Relaxed point defects in PaBe4N4 (P4/nbm)

Each is one defect in a periodic cell, named by the atoms that it adds and removes. Nearby atoms may have rearranged, and its site needn't be the most stable one. Unless it was free, the lattice is the bulk crystal's, which may come from another functional.

One N vacancy (Be32N31Pa8, net moment 9 μB), relaxed in r2SCAN:
71
Lattice="-5.5442 -5.6091 5.2554 5.5442 -5.6091 5.2554 5.5442 5.6091 5.2554" pbc="T T T"
Be 0.628 -0.63 1.881
Be 0.626 -2.194 3.339
Be 3.395 -3.439 3.371
Be 2.129 -0.639 3.414
Be 3.456 2.128 3.482
Be -2.073 -3.495 3.632
N -0.435 -3.345 3.782
N 2.306 -2.295 3.781
N 0.465 -0.516 3.759
N 3.269 0.474 3.779
Pa 1.352 -4.218 5.231
Pa 4.162 -1.415 5.249
N 3.258 2.302 6.557
N -3.252 -6.091 6.699
N 2.305 -6.116 6.718
N -0.51 -5.062 6.746
N 5.066 -5.098 6.725
N 3.258 -3.29 6.72
N 0.455 -2.286 6.694
N 6.084 -2.346 6.702
N 2.294 -0.489 6.732
N 5.088 0.485 6.724
N 6.014 3.312 6.733
Be 0.629 -6.239 7.136
Be 3.388 -4.964 7.129
Be 4.934 -3.422 7.141
Be 2.14 -2.171 7.127
Be 6.224 -0.677 7.066
Be 0.629 -0.623 7.137
Be 3.398 0.657 7.115
Be 4.901 2.176 7.124
Be -0.551 -3.423 7.249
Be -2.15 -5.048 7.251
Be 4.963 0.58 8.544
Be 0.646 -7.802 8.617
Be 2.162 -6.263 8.626
Be -0.592 -5.003 8.623
Be 4.943 -4.964 8.581
Be 3.41 -3.418 8.611
Be 6.191 -2.19 8.577
Be 7.703 -0.65 8.59
Be 2.174 -0.619 8.588
Be 0.647 -2.145 8.673
N -0.47 -8.938 9.029
N 2.333 -7.945 8.978
N 0.489 -6.138 9.03
N 3.261 -5.104 9.038
N -0.432 -3.32 9.035
N 5.086 -3.307 9.014
N 2.303 -2.295 9.032
N 7.877 -2.333 8.951
N 0.494 -0.485 9.024
N 6.044 -0.533 9.033
N 3.281 0.48 9.045
N 8.782 0.498 9.011
Pa 1.259 -9.869 10.471
Pa 4.231 -6.863 10.484
Pa 1.415 -4.189 10.51
Pa 6.928 -4.166 10.519
Pa 4.167 -1.377 10.494
Pa 9.668 -1.398 10.537
N 2.34 -6.159 11.95
N 5.052 -5.107 11.986
N 3.234 -3.311 11.971
N 6.023 -2.306 11.973
Be 2.246 -7.865 12.41
Be 3.377 -4.986 12.412
Be 4.908 -3.43 12.386
Be 2.152 -2.164 12.39
Be 7.734 -2.216 12.431
Be 4.906 -5.002 13.84
